Relaxed structures: MgGa2Se2Te2

Biaxial strain was applied to MgGa2Se2Te2 in the (100) plane. Positive strain is tensile. Indices refer to the conventional cell of the ordered crystal (C2). On the tetragonal axes of the simpler crystal in which Se and Te aren't told apart, (100) is of the type {100}. The atoms and the rest of the lattice relaxed, so that the only stress is the imposed one.

MgGa2Se2Te2 (C2), relaxed in BEEF-vdW (VASP):
{"group": "C2", "cell": {"a": 8.447, "b": 11.458, "c": 6.005, "beta": 133.14}, "sites": [["Ga", "2a", 0, 0.509, 0], ["Ga", "2b", 0, 0.2692, 0.5], ["Mg", "2a", 0, 0.9998, 0], ["Se", "4c", 0.2313, 0.3781, 0.9916], ["Te", "4c", 0.2238, 0.6491, 0.486]]}

MgGa2Se2Te2 (C2), relaxed in r2SCAN+D3(BJ) (our DFT code):
{"group": "C2", "cell": {"a": 8.313, "b": 11.147, "c": 5.893, "beta": 133.17}, "sites": [["Ga", "2a", 0, 0.509, 0], ["Ga", "2b", 0, 0.2694, 0.5], ["Mg", "2a", 0, 0.9986, 0], ["Se", "4c", 0.2296, 0.3779, 0.9912], ["Te", "4c", 0.2238, 0.6497, 0.4849]]}

MgGa2Se2Te2 (C2), -1% biaxial strain in the (100) plane, relaxed in r2SCAN (our DFT code):
{"group": "C2", "cell": {"a": 8.378, "b": 11.11, "c": 5.883, "beta": 132.56}, "sites": [["Ga", "2a", 0, 0.51, 0], ["Ga", "2b", 0, 0.2692, 0.5], ["Mg", "2a", 0, 0.9974, 0], ["Se", "4c", 0.2262, 0.3785, 0.9867], ["Te", "4c", 0.226, 0.6494, 0.4867]]}

MgGa2Se2Te2 (C2), -1% biaxial strain in the (100) plane, relaxed in PBEsol (our DFT code):
{"group": "C2", "cell": {"a": 8.289, "b": 10.999, "c": 5.811, "beta": 132.46}, "sites": [["Ga", "2a", 0, 0.5106, 0], ["Ga", "2b", 0, 0.2686, 0.5], ["Mg", "2a", 0, 0.9974, 0], ["Se", "4c", 0.2309, 0.3752, 0.9974], ["Te", "4c", 0.2196, 0.6526, 0.4876]]}

MgGa2Se2Te2 (C2), -1% biaxial strain in the (100) plane, relaxed in BEEF-vdW (VASP):
{"group": "C2", "cell": {"a": 8.455, "b": 11.343, "c": 5.945, "beta": 132.61}, "sites": [["Ga", "2a", 0, 0.51, 0], ["Ga", "2b", 0, 0.2687, 0.5], ["Mg", "2a", 0, 0.9984, 0], ["Se", "4c", 0.2305, 0.3778, 0.9921], ["Te", "4c", 0.2242, 0.6498, 0.4889]]}

MgGa2Se2Te2 (C2), +1% biaxial strain in the (100) plane, relaxed in r2SCAN (our DFT code):
{"group": "C2", "cell": {"a": 8.36, "b": 11.335, "c": 6.002, "beta": 133.62}, "sites": [["Ga", "2a", 0, 0.5079, 0], ["Ga", "2b", 0, 0.2701, 0.5], ["Mg", "2a", 0, 0.0004, 0], ["Se", "4c", 0.2274, 0.379, 0.9851], ["Te", "4c", 0.2251, 0.6479, 0.4808]]}

MgGa2Se2Te2 (C2), +1% biaxial strain in the (100) plane, relaxed in PBEsol (our DFT code):
{"group": "C2", "cell": {"a": 8.27, "b": 11.221, "c": 5.929, "beta": 133.55}, "sites": [["Ga", "2a", 0, 0.5084, 0], ["Ga", "2b", 0, 0.2696, 0.5], ["Mg", "2a", 0, 0.0003, 0], ["Se", "4c", 0.2324, 0.3759, 0.9962], ["Te", "4c", 0.2186, 0.6511, 0.4813]]}

MgGa2Se2Te2 (C2), +1% biaxial strain in the (100) plane, relaxed in BEEF-vdW (VASP):
{"group": "C2", "cell": {"a": 8.439, "b": 11.572, "c": 6.065, "beta": 133.68}, "sites": [["Ga", "2a", 0, 0.508, 0], ["Ga", "2b", 0, 0.2696, 0.5], ["Mg", "2a", 0, 0.0011, 0], ["Se", "4c", 0.232, 0.3785, 0.9908], ["Te", "4c", 0.2233, 0.6483, 0.4831]]}

MgGa2Se2Te2 (C2), +2% biaxial strain in the (100) plane, relaxed in r2SCAN (our DFT code):
{"group": "C2", "cell": {"a": 8.35, "b": 11.447, "c": 5.996, "beta": 133.51}, "sites": [["Ga", "2a", 0, 0.4931, 0], ["Ga", "2b", 0, 0.2295, 0.5], ["Mg", "2a", 0, 0.9982, 0], ["Se", "4c", 0.2438, 0.6206, 0.0158], ["Te", "4c", 0.2467, 0.8528, 0.5222]]}

MgGa2Se2Te2 (C2), +2% biaxial strain in the (100) plane, relaxed in PBEsol (our DFT code):
{"group": "C2", "cell": {"a": 8.258, "b": 11.332, "c": 5.936, "beta": 133.58}, "sites": [["Ga", "2a", 0, 0.4926, 0], ["Ga", "2b", 0, 0.2299, 0.5], ["Mg", "2a", 0, 0.9982, 0], ["Se", "4c", 0.2378, 0.6237, 0.0047], ["Te", "4c", 0.24, 0.8498, 0.5219]]}

MgGa2Se2Te2 (C2), +2% biaxial strain in the (100) plane, relaxed in BEEF-vdW (VASP):
{"group": "C2", "cell": {"a": 8.43, "b": 11.687, "c": 6.047, "beta": 133.44}, "sites": [["Ga", "2a", 0, 0.493, 0], ["Ga", "2b", 0, 0.2301, 0.5], ["Mg", "2a", 0, 0.9975, 0], ["Se", "4c", 0.2428, 0.6212, 0.0101], ["Te", "4c", 0.2426, 0.8524, 0.52]]}

MgGa2Se2Te2 (C2), +2% biaxial strain in the (100) plane, relaxed in r2SCAN+D3(BJ) (our DFT code):
{"group": "C2", "cell": {"a": 8.292, "b": 11.369, "c": 5.943, "beta": 133.59}, "sites": [["Ga", "2a", 0, 0.4929, 0], ["Ga", "2b", 0, 0.2297, 0.5], ["Mg", "2a", 0, 0.9985, 0], ["Se", "4c", 0.2412, 0.6216, 0.0102], ["Te", "4c", 0.2438, 0.8517, 0.521]]}

MgGa2Se2Te2 (C2), +2% biaxial strain in the (100) plane, other dimensions held, relaxed in r2SCAN (our DFT code):
{"group": "C2", "cell": {"a": 8.447, "b": 11.447, "c": 6.061, "beta": 133.65}, "sites": [["Ga", "2a", 0, 0.5077, 0], ["Ga", "2b", 0, 0.2701, 0.5], ["Mg", "2a", 0, 0.0004, 0], ["Se", "4c", 0.2242, 0.3804, 0.9792], ["Te", "4c", 0.2277, 0.6466, 0.4797]]}

MgGa2Se2Te2 (C2), +2% biaxial strain in the (100) plane, other dimensions held, relaxed in PBEsol (our DFT code):
{"group": "C2", "cell": {"a": 8.357, "b": 11.332, "c": 5.987, "beta": 133.58}, "sites": [["Ga", "2a", 0, 0.5082, 0], ["Ga", "2b", 0, 0.2697, 0.5], ["Mg", "2a", 0, 0.0004, 0], ["Se", "4c", 0.229, 0.3773, 0.9898], ["Te", "4c", 0.2215, 0.6497, 0.4802]]}

MgGa2Se2Te2 (C2), +2% biaxial strain in the (100) plane, other dimensions held, relaxed in BEEF-vdW (VASP):
{"group": "C2", "cell": {"a": 8.526, "b": 11.687, "c": 6.125, "beta": 133.71}, "sites": [["Ga", "2a", 0, 0.5077, 0], ["Ga", "2b", 0, 0.2697, 0.5], ["Mg", "2a", 0, 0.0012, 0], ["Se", "4c", 0.229, 0.3797, 0.9851], ["Te", "4c", 0.2259, 0.6471, 0.4821]]}
